Relaxed crystal structures

VTe5 (Cmcm), relaxed in r2SCAN+rVV10:
{"group": "Cmcm", "cell": {"a": 3.93, "b": 14.374, "c": 13.433}, "sites": [["V", "4c", 0, 0.1874, 0.25], ["Te", "4c", 0, 0.8297, 0.25], ["Te", "8f", 0, 0.2896, 0.0701], ["Te", "8f", 0, 0.4246, 0.6509]]}

Ti2VTe4 (C2/m), relaxed in r2SCAN+rVV10:
{"group": "C2/m", "cell": {"a": 14.408, "b": 3.896, "c": 6.887, "beta": 117.52}, "sites": [["Ti", "4i", 0.2519, 0, 0.295], ["V", "2a", 0, 0, 0], ["Te", "4i", 0.1095, 0, 0.4518], ["Te", "4i", 0.3654, 0, 0.0297]]}

KV2Te3 (P21/m), relaxed in r2SCAN+rVV10:
{"group": "P2_1/m", "cell": {"a": 8.887, "b": 4.073, "c": 10.397, "beta": 112.48}, "sites": [["K", "2e", 0.0127, 0.25, 0.2492], ["V", "2e", 0.4426, 0.25, 0.1045], ["V", "2e", 0.4993, 0.25, 0.6369], ["Te", "2e", 0.327, 0.25, 0.8204], ["Te", "2e", 0.6995, 0.25, 0.4963], ["Te", "2e", 0.7625, 0.25, 0.8822]]}

ZrV2Te4 (C2/m), relaxed in r2SCAN+rVV10:
{"group": "C2/m", "cell": {"a": 14.473, "b": 4.066, "c": 7.114, "beta": 119.42}, "sites": [["Zr", "2a", 0, 0, 0], ["V", "4i", 0.252, 0, 0.2262], ["Te", "4i", 0.1199, 0, 0.7789], ["Te", "4i", 0.3626, 0, 0.6924]]}
